Relaxed structures: ZrPt4Au4

Shear strain was applied to ZrPt4Au4 between [100] and [001]. The strain is the decrease of the right angle between them, in hundredths of a radian. Indices refer to the conventional cell of the ordered crystal (I4/mmm). Only the atoms relaxed in the strained cells.

ZrPt4Au4 (I4/mmm), +0.75% shear strain between [100] and [001], relaxed in r2SCAN (VASP):
{"group": "C2/m", "cell": {"a": 9.447, "b": 8.521, "c": 4.143, "beta": 115.58}, "sites": [["Au", "8j", 0.1665, 0.1665, 0.6663], ["Pt", "4g", 0, 0.3306, 0], ["Pt", "4i", 0.1694, 0.5, 0.6703], ["Zr", "2a", 0, 0, 0]]}

ZrPt4Au4 (I4/mmm), +0.75% shear strain between [100] and [001], relaxed in PBEsol (VASP):
{"group": "C2/m", "cell": {"a": 9.375, "b": 8.466, "c": 4.091, "beta": 115.44}, "sites": [["Au", "8j", 0.1666, 0.1666, 0.6663], ["Pt", "4g", 0, 0.3315, 0], ["Pt", "4i", 0.1685, 0.5, 0.6693], ["Zr", "2a", 0, 0, 0]]}

ZrPt4Au4 (I4/mmm), +1.5% shear strain between [100] and [001], relaxed in r2SCAN (VASP):
{"group": "C2/m", "cell": {"a": 9.419, "b": 8.521, "c": 4.143, "beta": 115.23}, "sites": [["Au", "8j", 0.1665, 0.1665, 0.666], ["Pt", "4g", 0, 0.3306, 0], ["Pt", "4i", 0.1694, 0.5, 0.6713], ["Zr", "2a", 0, 0, 0]]}

ZrPt4Au4 (I4/mmm), +1.5% shear strain between [100] and [001], relaxed in PBEsol (VASP):
{"group": "C2/m", "cell": {"a": 9.347, "b": 8.466, "c": 4.091, "beta": 115.1}, "sites": [["Au", "8j", 0.1666, 0.1666, 0.6661], ["Pt", "4g", 0, 0.3315, 0], ["Pt", "4i", 0.1685, 0.5, 0.6701], ["Zr", "2a", 0, 0, 0]]}

ZrPt4Au4 (I4/mmm), +2.25% shear strain between [100] and [001], relaxed in r2SCAN (VASP):
{"group": "C2/m", "cell": {"a": 9.392, "b": 8.521, "c": 4.143, "beta": 114.88}, "sites": [["Au", "8j", 0.1665, 0.1665, 0.6658], ["Pt", "4g", 0, 0.3306, 0], ["Pt", "4i", 0.1694, 0.5, 0.6722], ["Zr", "2a", 0, 0, 0]]}

ZrPt4Au4 (I4/mmm), +2.25% shear strain between [100] and [001], relaxed in PBEsol (VASP):
{"group": "C2/m", "cell": {"a": 9.32, "b": 8.466, "c": 4.092, "beta": 114.74}, "sites": [["Au", "8j", 0.1666, 0.1666, 0.6659], ["Pt", "4g", 0, 0.3315, 0], ["Pt", "4i", 0.1685, 0.5, 0.6709], ["Zr", "2a", 0, 0, 0]]}
